Relaxed surfaces of TcRe3C2 (Pmc21)

Miller indices refer to the conventional cell with roughly a = 2.8 Å, b = 4.9 Å, c = 9.8 Å. A slab's termination, or an adsorbate's site, needn't be the most stable one. Unless it was free, the lattice is the bulk crystal's, which may come from another functional.

A (010) slab (12 C, 18 Re and 6 Tc atoms), relaxed in r2SCAN:
36
Lattice="2.8416 0 0 0 9.8263 0 0 0 27.6507" pbc="T T F"
Re 0 1.051 7.383
Tc 0 3.842 7.375
C 0 7.358 7.464
C 1.421 2.451 7.995
Re 1.421 6.006 8.084
Re 1.421 8.74 8.08
Re 1.421 1.073 9.701
Re 1.421 3.846 9.694
C 1.421 7.36 9.76
C 0 2.464 10.538
Re 0 5.979 10.547
Tc 0 8.757 10.535
Re 0 1.067 12.188
Tc 0 3.843 12.197
C 0 7.376 12.197
C 1.421 2.447 13.008
Re 1.421 5.977 13.007
Re 1.421 8.765 13.012
Re 1.421 1.064 14.644
Re 1.421 3.852 14.639
C 1.421 7.36 14.643
C 0 2.462 15.453
Re 0 5.98 15.462
Tc 0 8.756 15.454
Re 0 1.066 17.104
Tc 0 3.844 17.116
C 0 7.377 17.112
C 1.421 2.446 17.891
Re 1.421 5.986 17.95
Re 1.421 8.759 17.957
Re 1.421 1.093 19.567
Re 1.421 3.826 19.57
C 1.421 7.364 19.655
C 0 2.445 20.187
Re 0 5.964 20.268
Tc 0 8.755 20.276

A (010) slab with Re3Tc3 beyond the crystal's formula (22 C, 36 Re and 14 Tc atoms), relaxed in r2SCAN:
72
Lattice="2.8416 0 0 0 19.6527 0 0 0 30.9348" pbc="T T F"
Tc 0 17.206 8.204
Re 0 1.001 9.012
Tc 0 3.852 9.014
Re 0 10.954 9.029
Tc 0 13.801 9.003
C 0 7.402 9.098
C 1.421 2.449 9.616
C 1.421 12.354 9.635
Re 1.421 6.046 9.713
Re 1.421 8.79 9.713
Re 1.421 15.816 9.765
Re 1.421 18.631 9.757
Re 1.421 3.889 11.32
Re 1.421 10.936 11.341
Re 1.421 1.12 11.354
C 1.421 7.401 11.388
Re 1.421 13.702 11.359
C 1.421 17.222 11.371
C 0 2.511 12.174
Re 0 6.018 12.179
Tc 0 8.799 12.173
C 0 12.32 12.19
Re 0 15.847 12.211
Tc 0 18.618 12.193
Re 0 1.106 13.829
Tc 0 3.884 13.83
C 0 7.415 13.833
Re 0 10.931 13.836
Tc 0 13.706 13.85
C 0 17.24 13.852
C 1.421 2.491 14.644
Re 1.421 6.018 14.642
Re 1.421 8.805 14.653
C 1.421 12.309 14.659
Re 1.421 15.838 14.659
Re 1.421 18.631 14.658
Re 1.421 1.103 16.286
Re 1.421 3.895 16.275
C 1.421 7.403 16.283
Re 1.421 10.928 16.295
Re 1.421 13.715 16.294
C 1.421 17.222 16.294
C 0 2.503 17.087
Re 0 6.021 17.1
Tc 0 8.796 17.101
C 0 12.327 17.109
Re 0 15.843 17.116
Tc 0 18.621 17.1
Re 0 1.108 18.733
Tc 0 3.879 18.741
C 0 7.424 18.756
Re 0 10.93 18.758
Tc 0 13.712 18.773
C 0 17.233 18.761
C 1.421 2.486 19.568
Re 1.421 6.033 19.578
Re 1.421 8.802 19.612
C 1.421 12.311 19.553
Re 1.421 15.849 19.608
Re 1.421 18.617 19.589
Re 1.421 1.08 21.178
Re 1.421 3.894 21.179
Re 1.421 10.955 21.225
Re 1.421 13.7 21.232
C 1.421 7.363 21.313
C 1.421 17.268 21.316
C 0 12.312 21.843
Re 0 5.917 21.921
Tc 0 8.763 21.919
Re 0 15.865 21.919
Tc 0 18.718 21.945
Tc 0 2.475 22.735

A (010) slab with Re3Tc beyond the crystal's formula (22 C, 36 Re and 12 Tc atoms), relaxed in r2SCAN:
70
Lattice="5.6832 0 0 0 9.8263 0 0 0 27.6507" pbc="T T F"
Re 0 0.995 7.407
Re 2.842 1.058 7.393
Tc 2.842 3.829 7.379
Tc 0 3.894 7.391
C 2.842 7.352 7.45
C 1.405 2.449 7.998
C 4.278 2.449 7.998
Re 1.437 5.974 8.119
Re 4.247 5.974 8.119
Re 1.446 8.763 8.111
Re 4.237 8.763 8.111
Re 1.428 1.078 9.712
Re 4.255 1.078 9.712
Re 1.428 3.843 9.703
Re 4.256 3.843 9.703
C 1.407 7.362 9.719
C 4.276 7.362 9.719
C 0 2.464 10.544
C 2.842 2.464 10.549
Re 0 5.982 10.532
Re 2.842 5.981 10.545
Tc 0 8.753 10.521
Tc 2.842 8.759 10.536
Re 0 1.067 12.192
Re 2.842 1.069 12.196
Tc 0 3.844 12.2
Tc 2.842 3.844 12.203
C 0 7.376 12.188
C 2.842 7.375 12.186
C 1.419 2.449 13.012
C 4.264 2.449 13.012
Re 1.419 5.978 13.003
Re 4.264 5.978 13.003
Re 1.419 8.765 13.008
Re 4.264 8.765 13.008
Re 1.419 1.065 14.648
Re 4.264 1.065 14.648
Re 1.419 3.852 14.642
Re 4.264 3.852 14.642
C 1.419 7.362 14.639
C 4.264 7.362 14.639
Tc 2.842 8.758 15.448
C 0 2.463 15.462
C 2.842 2.462 15.465
Re 0 5.98 15.458
Re 2.842 5.982 15.455
Tc 0 8.757 15.45
Re 0 1.069 17.119
Re 2.842 1.068 17.106
Tc 0 3.84 17.129
Tc 2.842 3.846 17.115
C 0 7.377 17.107
C 2.842 7.378 17.101
C 1.407 2.449 17.932
C 4.276 2.449 17.932
Re 1.428 5.992 17.939
Re 4.255 5.992 17.939
Re 1.428 8.756 17.948
Re 4.256 8.756 17.948
Re 1.437 1.061 19.532
Re 4.247 1.061 19.532
Re 1.446 3.85 19.539
Re 4.237 3.85 19.539
C 1.405 7.362 19.653
C 4.278 7.362 19.653
C 2.842 2.439 20.2
Re 0 5.908 20.244
Re 2.842 5.972 20.258
Tc 2.842 8.742 20.272
Tc 0 8.808 20.26

A (010) slab with Re3Tc3 beyond the crystal's formula (10 C, 18 Re and 8 Tc atoms), relaxed in r2SCAN:
36
Lattice="2.8416 0 0 0 9.8263 0 0 0 30.9348" pbc="T T F"
Tc 0 7.43 8.191
Re 0 1.085 9.015
Tc 0 3.978 8.993
C 1.421 2.529 9.629
Re 1.421 6.024 9.741
Re 1.421 8.859 9.738
Re 1.421 3.917 11.342
C 1.421 7.438 11.346
Re 1.421 1.158 11.351
C 0 2.54 12.184
Re 0 6.06 12.191
Tc 0 8.833 12.181
Re 0 1.144 13.832
Tc 0 3.921 13.838
C 0 7.454 13.838
Re 1.421 6.053 14.643
Re 1.421 8.844 14.65
C 1.421 2.525 14.651
Re 1.421 1.14 16.292
Re 1.421 3.931 16.285
C 1.421 7.438 16.284
C 0 2.54 17.097
Re 0 6.057 17.103
Tc 0 8.834 17.097
Re 0 1.147 18.744
Tc 0 3.92 18.754
C 0 7.453 18.751
C 1.421 2.525 19.588
Re 1.421 6.071 19.584
Re 1.421 8.83 19.593
Re 1.421 1.111 21.194
Re 1.421 3.946 21.197
C 1.421 7.442 21.306
Re 0 5.998 21.92
Tc 0 8.891 21.942
Tc 0 2.516 22.744

A (010) slab with Re3Tc beyond the crystal's formula (22 C, 36 Re and 12 Tc atoms), relaxed in r2SCAN:
70
Lattice="5.6832 0 0 0 9.8263 0 0 0 27.6507" pbc="T T F"
Re 2.844 1.062 7.392
Re 5.681 1.062 7.392
Tc 2.843 3.839 7.39
Tc 5.681 3.839 7.39
C 0.041 7.363 7.645
C 2.801 7.363 7.645
C 1.421 2.446 8.037
C 4.262 2.448 8.055
Re 1.421 5.985 8.119
Re 1.421 8.76 8.098
Re 4.262 5.98 8.153
Re 4.262 8.759 8.151
Re 1.421 1.083 9.723
Re 4.262 1.073 9.733
Re 1.421 3.827 9.712
Re 4.262 3.847 9.729
C 4.262 7.361 9.82
Tc 0.022 8.783 10.542
Tc 2.819 8.783 10.542
C 0.001 2.461 10.564
C 2.841 2.461 10.564
Re 0.023 5.955 10.551
Re 2.818 5.955 10.551
Re 2.844 1.072 12.2
Re 5.681 1.072 12.2
Tc 2.846 3.842 12.206
Tc 5.679 3.842 12.206
C 0.015 7.375 12.154
C 2.827 7.375 12.154
C 1.421 2.45 13.019
C 4.262 2.45 13.028
Re 1.421 5.976 12.996
Re 4.262 5.98 12.995
Re 1.421 8.764 12.999
Re 4.262 8.761 13.001
C 1.421 7.363 14.631
C 4.262 7.364 14.623
Re 1.421 1.063 14.655
Re 4.262 1.067 14.655
Re 4.262 3.848 14.65
Re 1.421 3.851 14.651
Tc 2.846 8.755 15.445
Tc 5.679 8.755 15.445
C 0.015 2.462 15.497
C 2.827 2.462 15.497
Re 2.844 5.985 15.451
Re 5.681 5.985 15.451
Re 0.023 1.042 17.1
Re 2.818 1.042 17.1
Tc 0.022 3.87 17.108
Tc 2.819 3.87 17.108
C 0.001 7.375 17.087
C 2.841 7.375 17.087
C 4.262 2.448 17.831
Re 1.421 5.997 17.928
Re 4.262 5.986 17.917
Re 1.421 8.741 17.938
Re 4.262 8.76 17.921
Re 1.421 1.072 19.532
Re 4.262 1.067 19.497
Re 4.262 3.846 19.5
Re 1.421 3.847 19.553
C 1.421 7.36 19.614
C 4.262 7.362 19.596
C 0.041 2.45 20.006
C 2.801 2.45 20.006
Re 2.844 5.976 20.259
Re 5.681 5.976 20.259
Tc 2.843 8.752 20.261
Tc 5.681 8.752 20.261

A (010) slab with Tc2 beyond the crystal's formula (16 C, 24 Re and 10 Tc atoms), relaxed in r2SCAN:
50
Lattice="2.8416 0 0 0 19.6527 0 0 0 26.0126" pbc="T T F"
Tc 0 18.597 7.531
C 0 17.234 8.939
Re 0 1.002 8.969
Tc 0 3.785 8.99
Re 0 10.871 9.002
Tc 0 13.704 9.04
C 0 7.343 9.084
C 1.421 2.432 9.631
C 1.421 12.271 9.581
Re 1.421 6 9.703
Re 1.421 8.74 9.706
Re 1.421 15.829 9.715
Re 1.421 18.582 9.839
Re 1.421 3.845 11.311
Re 1.421 10.901 11.32
Re 1.421 13.683 11.329
Re 1.421 1.063 11.379
C 1.421 7.358 11.379
C 1.421 17.2 11.42
C 0 2.461 12.17
Re 0 5.98 12.16
Tc 0 8.758 12.153
C 0 12.291 12.157
Re 0 15.813 12.186
Tc 0 18.593 12.248
Tc 0 3.853 13.789
C 0 7.381 13.82
Re 0 10.889 13.81
Tc 0 13.673 13.837
Re 0 1.08 13.869
C 0 17.197 13.878
C 1.421 2.463 14.63
Re 1.421 5.983 14.633
C 1.421 12.27 14.594
Re 1.421 8.762 14.659
Re 1.421 15.809 14.694
Re 1.421 18.593 14.726
Re 1.421 3.856 16.197
Re 1.421 1.097 16.34
Re 1.421 10.905 16.266
Re 1.421 13.64 16.282
C 1.421 7.356 16.359
C 1.421 17.173 16.457
C 0 12.248 16.893
Re 0 5.933 17.044
Tc 0 8.712 16.992
Re 0 15.766 17.014
Tc 0 18.61 17.004
C 0 2.508 17.108
Tc 0 3.887 18.502

A (010) slab with Re3Tc5 beyond the crystal's formula (14 C, 24 Re and 12 Tc atoms), relaxed in r2SCAN:
50
Lattice="2.8416 0 0 0 19.6527 0 0 0 26.0126" pbc="T T F"
Tc 0 18.686 7.539
Tc 0 7.387 8.186
C 0 17.304 8.936
Re 0 1.092 8.983
Tc 0 3.934 8.988
Re 0 10.842 8.988
Tc 0 13.728 9.032
C 1.421 2.531 9.645
C 1.421 12.284 9.562
Re 1.421 5.989 9.747
Re 1.421 8.812 9.737
Re 1.421 15.886 9.701
Re 1.421 18.65 9.84
Re 1.421 10.963 11.332
Re 1.421 13.745 11.312
Re 1.421 1.119 11.39
Re 1.421 3.888 11.353
C 1.421 7.411 11.35
C 1.421 17.256 11.41
C 0 12.355 12.145
C 0 2.509 12.195
Re 0 6.039 12.187
Tc 0 8.808 12.168
Re 0 15.869 12.174
Tc 0 18.651 12.25
Tc 0 3.908 13.815
C 0 7.426 13.837
Re 0 10.946 13.804
Tc 0 13.721 13.82
Re 0 1.131 13.888
C 0 17.257 13.876
Re 1.421 8.811 14.649
C 1.421 12.332 14.634
C 1.421 2.508 14.662
Re 1.421 6.037 14.655
Re 1.421 15.874 14.676
Re 1.421 18.651 14.738
Re 1.421 3.917 16.224
Re 1.421 10.907 16.239
Re 1.421 13.719 16.251
Re 1.421 1.147 16.365
C 1.421 7.453 16.383
C 1.421 17.184 16.466
Tc 0 8.86 17.021
Re 0 15.741 17.021
Tc 0 18.627 17.005
C 0 2.57 17.138
Re 0 6.018 17.062
Tc 0 12.296 17.808
Tc 0 3.967 18.521

A (010) slab with Re8Tc4 beyond the crystal's formula (20 C, 38 Re and 14 Tc atoms), relaxed in r2SCAN:
72
Lattice="2.8416 0 0 0 19.6527 0 0 0 32.5628" pbc="T T F"
Re 1.421 9.389 8.164
Tc 0 7.309 8.875
Re 0 10.97 9.729
Tc 0 3.988 9.818
Tc 0 13.828 9.815
Re 0 1.1 9.852
C 1.421 2.534 10.439
C 1.421 12.402 10.414
Re 1.421 6.007 10.583
Re 1.421 8.851 10.566
Re 1.421 15.89 10.618
Re 1.421 18.691 10.619
Re 1.421 13.79 12.141
Re 1.421 1.144 12.163
Re 1.421 3.906 12.171
C 1.421 7.437 12.165
Re 1.421 11.012 12.159
C 1.421 17.285 12.165
C 0 2.535 13.005
Re 0 6.058 13.015
Tc 0 8.844 12.992
C 0 12.385 12.978
Re 0 15.906 13.019
Tc 0 18.668 13.019
C 0 7.46 14.647
Re 0 10.986 14.627
Re 0 1.151 14.659
Tc 0 3.924 14.658
Tc 0 13.758 14.652
C 0 17.285 14.663
C 1.421 2.528 15.472
Re 1.421 6.06 15.459
Re 1.421 8.852 15.457
C 1.421 12.368 15.46
Re 1.421 15.889 15.482
Re 1.421 18.674 15.485
Re 1.421 1.15 17.113
Re 1.421 3.936 17.097
C 1.421 7.443 17.093
Re 1.421 10.973 17.092
Re 1.421 13.764 17.108
C 1.421 17.279 17.121
C 0 2.548 17.925
Re 0 6.067 17.915
Tc 0 8.84 17.903
C 0 12.371 17.912
Re 0 15.897 17.946
Tc 0 18.669 17.934
Re 0 10.971 19.543
Re 0 1.166 19.569
Tc 0 3.93 19.565
C 0 7.451 19.563
Tc 0 13.755 19.571
C 0 17.295 19.599
C 1.421 2.546 20.421
Re 1.421 6.06 20.411
Re 1.421 8.82 20.392
C 1.421 12.349 20.395
Re 1.421 15.922 20.414
Re 1.421 18.701 20.441
Re 1.421 1.148 21.968
Re 1.421 3.956 21.96
Re 1.421 10.921 21.976
Re 1.421 13.76 22.002
C 1.421 7.453 22.13
C 1.421 17.31 22.163
Re 0 6.021 22.722
Tc 0 8.906 22.748
Re 0 15.876 22.843
Tc 0 18.736 22.766
Tc 0 12.214 23.688
Re 1.421 14.293 24.405

A (010) slab with Re6Tc4 beyond the crystal's formula (20 C, 36 Re and 14 Tc atoms), relaxed in r2SCAN:
70
Lattice="2.8416 0 0 0 19.6527 0 0 0 30.9348" pbc="T T F"
Tc 0 17.209 8.203
Re 0 1.026 9.016
Tc 0 3.921 9.018
Re 0 10.883 9.04
Tc 0 13.776 9
C 1.421 2.472 9.598
C 1.421 12.332 9.605
Re 1.421 6.006 9.791
Re 1.421 8.819 9.788
Re 1.421 15.811 9.761
Re 1.421 18.64 9.756
Re 1.421 3.909 11.324
C 1.421 7.405 11.334
Re 1.421 10.919 11.343
Re 1.421 1.144 11.355
Re 1.421 13.685 11.352
C 1.421 17.225 11.363
C 0 2.514 12.18
Re 0 6.03 12.194
Tc 0 8.794 12.193
C 0 12.321 12.186
Re 0 15.844 12.201
Tc 0 18.623 12.185
Re 0 1.11 13.831
Tc 0 3.887 13.841
C 0 7.416 13.837
Re 0 10.934 13.838
Tc 0 13.709 13.84
C 0 17.244 13.842
Re 1.421 15.842 14.646
C 1.421 2.497 14.651
Re 1.421 6.019 14.656
Re 1.421 8.804 14.661
C 1.421 12.307 14.654
Re 1.421 18.635 14.654
Re 1.421 1.104 16.291
Re 1.421 3.894 16.29
C 1.421 7.409 16.295
Re 1.421 10.931 16.296
Re 1.421 13.717 16.283
C 1.421 17.222 16.289
C 0 2.504 17.099
Re 0 6.023 17.113
Tc 0 8.798 17.107
C 0 12.33 17.111
Re 0 15.847 17.105
Tc 0 18.623 17.1
Re 0 1.106 18.741
Tc 0 3.884 18.756
C 0 7.426 18.764
Re 0 10.942 18.753
Tc 0 13.707 18.755
C 0 17.234 18.759
C 1.421 2.485 19.578
Re 1.421 6.056 19.588
Re 1.421 8.821 19.622
C 1.421 12.318 19.613
Re 1.421 15.833 19.602
Re 1.421 18.599 19.59
Re 1.421 1.071 21.18
Re 1.421 3.899 21.186
Re 1.421 10.918 21.157
Re 1.421 13.733 21.157
C 1.421 7.383 21.346
C 1.421 17.246 21.34
Re 0 5.938 21.928
Tc 0 8.833 21.926
Re 0 15.798 21.905
Tc 0 18.691 21.943
Tc 0 2.469 22.738

A (010) slab with Tc2 beyond the crystal's formula (8 C, 12 Re and 6 Tc atoms), relaxed in r2SCAN:
26
Lattice="2.8416 0 0 0 9.8263 0 0 0 26.0126" pbc="T T F"
Tc 0 8.768 7.511
C 0 7.4 8.913
Re 0 1.006 8.952
Tc 0 3.82 9.012
C 1.421 2.427 9.592
Re 1.421 5.993 9.684
Re 1.421 8.754 9.816
Re 1.421 3.855 11.309
Re 1.421 1.07 11.361
C 1.421 7.372 11.39
C 0 2.463 12.16
Re 0 5.989 12.157
Tc 0 8.769 12.225
Tc 0 3.855 13.788
Re 0 1.076 13.856
C 0 7.376 13.852
C 1.421 2.459 14.622
Re 1.421 5.983 14.651
Re 1.421 8.768 14.703
Re 1.421 3.841 16.197
Re 1.421 1.08 16.329
C 1.421 7.34 16.42
Tc 0 8.733 17
C 0 2.486 17.099
Re 0 5.92 17.061
Tc 0 3.855 18.501

A (010) slab with Tc2 beyond the crystal's formula (20 C, 30 Re and 12 Tc atoms), relaxed in r2SCAN:
62
Lattice="2.8416 0 0 0 19.6527 0 0 0 27.6564" pbc="T T F"
C 0 12.239 7.147
Re 1.421 13.651 7.396
Re 1.421 10.85 7.501
C 1.421 17.274 7.505
Re 0 15.824 8.089
Tc 0 8.727 8.227
Tc 0 18.526 8.153
Re 0 1.013 9.735
C 0 7.384 9.734
Tc 0 13.67 9.718
Tc 0 3.841 9.812
Re 0 10.846 9.769
C 0 17.229 9.775
C 1.421 2.441 10.406
Re 1.421 6.009 10.523
C 1.421 12.271 10.54
Re 1.421 15.81 10.527
Re 1.421 8.755 10.615
Re 1.421 18.601 10.583
Re 1.421 3.848 12.118
Re 1.421 1.069 12.154
C 1.421 7.371 12.207
Re 1.421 10.894 12.235
Re 1.421 13.679 12.188
C 1.421 17.179 12.2
C 0 2.464 12.96
Re 0 5.983 12.981
C 0 12.291 13.015
Re 0 15.812 13.013
Tc 0 18.584 13.013
Tc 0 8.765 13.05
Re 0 1.071 14.623
Tc 0 3.845 14.619
Tc 0 13.675 14.636
C 0 7.376 14.676
Re 0 10.896 14.699
C 0 17.205 14.662
C 1.421 2.445 15.427
Re 1.421 5.98 15.474
Re 1.421 8.758 15.536
C 1.421 12.283 15.484
Re 1.421 15.811 15.452
Re 1.421 18.599 15.469
Re 1.421 3.862 17.043
Re 1.421 1.079 17.108
Re 1.421 13.667 17.078
C 1.421 17.192 17.132
C 1.421 7.349 17.232
Re 1.421 10.913 17.162
Tc 0 8.744 17.843
C 0 2.498 17.859
Re 0 5.926 17.892
Re 0 15.767 17.916
Tc 0 18.596 17.935
C 0 12.299 17.957
Tc 0 3.796 19.48
Tc 0 13.651 19.46
Re 0 1.095 19.557
C 1.421 2.549 20.135
Re 1.421 15.779 20.182
Re 1.421 18.584 20.253
C 0 17.17 20.511

A (010) slab with Re6Tc2 beyond the crystal's formula (20 C, 36 Re and 12 Tc atoms), relaxed in r2SCAN:
68
Lattice="5.6832 0 0 0 9.8263 0 0 0 27.6507" pbc="T T F"
Re 2.824 1.032 7.435
Re 5.672 1.009 7.426
Tc 2.824 3.873 7.429
Tc 5.677 3.897 7.419
C 2.779 7.356 7.585
C 1.406 2.451 8.022
C 4.263 2.454 8.001
Re 1.46 8.771 8.135
Re 1.437 5.992 8.2
Re 4.257 5.982 8.171
Re 4.251 8.755 8.157
Re 1.421 1.087 9.734
Re 4.264 1.072 9.734
Re 1.424 3.821 9.728
Re 4.26 3.851 9.731
C 4.286 7.365 9.778
Re 0.016 5.961 10.538
Re 2.833 5.951 10.548
Tc 0.02 8.77 10.523
Tc 2.835 8.787 10.537
C 2.846 2.459 10.571
C 5.679 2.461 10.567
C 0.018 7.375 12.149
C 2.832 7.374 12.144
Re 2.847 1.069 12.205
Re 5.681 1.068 12.202
Tc 2.848 3.839 12.212
Tc 5.681 3.839 12.211
C 1.423 2.446 13.023
C 4.264 2.447 13.032
Re 1.422 5.975 12.992
Re 4.267 5.977 12.994
Re 1.422 8.76 12.997
Re 4.267 8.759 12.998
C 1.423 7.359 14.628
C 4.264 7.36 14.619
Re 1.422 1.061 14.659
Re 4.267 1.064 14.657
Re 1.422 3.847 14.654
Re 4.267 3.846 14.653
Re 2.847 5.982 15.446
Re 5.681 5.982 15.449
Tc 2.848 8.752 15.438
Tc 5.681 8.752 15.44
C 0.018 2.462 15.502
C 2.832 2.461 15.507
Re 0.016 1.048 17.112
Re 2.833 1.037 17.103
Tc 0.02 3.857 17.127
Tc 2.835 3.873 17.114
C 2.846 7.372 17.08
C 5.679 7.374 17.083
C 4.286 2.452 17.873
Re 1.421 6 17.917
Re 4.264 5.985 17.917
Re 1.424 8.735 17.923
Re 4.26 8.764 17.92
Re 1.437 1.079 19.45
Re 4.257 1.069 19.479
Re 4.251 3.842 19.494
Re 1.46 3.858 19.516
C 1.406 7.365 19.629
C 4.263 7.367 19.65
C 2.779 2.443 20.066
Re 2.824 5.945 20.215
Re 5.672 5.922 20.225
Tc 2.824 8.786 20.222
Tc 5.677 8.811 20.232

A (010) slab with Re3Tc beyond the crystal's formula (10 C, 18 Re and 6 Tc atoms), relaxed in r2SCAN:
34
Lattice="2.8416 0 0 0 9.8263 0 0 0 27.6507" pbc="T T F"
Re 0 0.992 7.395
Tc 0 3.893 7.378
C 1.421 2.445 7.927
Re 1.421 5.968 8.157
Re 1.421 8.769 8.156
Re 1.421 1.077 9.699
Re 1.421 3.844 9.685
C 1.421 7.362 9.704
C 0 2.464 10.528
Re 0 5.984 10.55
Tc 0 8.753 10.545
Re 0 1.069 12.187
Tc 0 3.844 12.194
C 0 7.375 12.191
C 1.421 2.449 13.002
Re 1.421 5.979 13.007
Re 1.421 8.764 13.015
Re 1.421 1.066 14.643
Re 1.421 3.851 14.636
C 1.421 7.362 14.648
C 0 2.462 15.46
Re 0 5.982 15.464
Tc 0 8.757 15.457
Re 0 1.071 17.101
Tc 0 3.84 17.105
C 0 7.377 17.122
C 1.421 2.449 17.947
Re 1.421 5.99 17.951
Re 1.421 8.758 17.965
Re 1.421 1.055 19.494
Re 1.421 3.856 19.495
C 1.421 7.358 19.724
Re 0 5.905 20.256
Tc 0 8.806 20.272

A (010) slab with C2Re2Tc2 beyond the crystal's formula (18 C, 26 Re and 10 Tc atoms), relaxed in r2SCAN:
54
Lattice="2.8416 0 0 0 19.6527 0 0 0 27.6564" pbc="T T F"
C 1.421 17.172 7.531
Re 0 15.863 8.216
Tc 0 18.528 8.171
Re 0 0.994 9.747
Tc 0 3.812 9.792
Re 0 10.905 9.837
Tc 0 13.709 9.772
C 0 17.192 9.811
C 0 7.363 9.91
C 1.421 2.427 10.412
Re 1.421 6.01 10.521
Re 1.421 8.751 10.538
C 1.421 12.29 10.455
Re 1.421 15.802 10.609
Re 1.421 18.583 10.601
Re 1.421 3.839 12.109
Re 1.421 1.057 12.157
C 1.421 7.359 12.204
Re 1.421 10.902 12.164
Re 1.421 13.681 12.181
C 1.421 17.183 12.25
C 0 2.461 12.952
Re 0 5.977 12.981
Tc 0 8.758 12.987
C 0 12.289 13
Tc 0 18.579 13.039
Re 0 15.808 13.06
Re 0 1.072 14.619
Tc 0 3.842 14.606
C 0 7.375 14.65
Re 0 10.887 14.653
Tc 0 13.67 14.682
C 0 17.205 14.711
C 1.421 2.45 15.412
C 1.421 12.27 15.446
Re 1.421 5.974 15.455
Re 1.421 8.752 15.497
Re 1.421 15.813 15.538
Re 1.421 18.597 15.524
Re 1.421 3.862 17.042
Re 1.421 1.08 17.069
Re 1.421 10.906 17.111
Re 1.421 13.646 17.133
C 1.421 7.344 17.19
C 1.421 17.204 17.258
C 0 12.259 17.74
C 0 2.473 17.849
Tc 0 8.724 17.821
Re 0 5.923 17.872
Re 0 15.81 17.856
Tc 0 18.634 17.927
Re 0 1.156 19.459
Tc 0 3.822 19.473
C 1.421 2.472 20.128
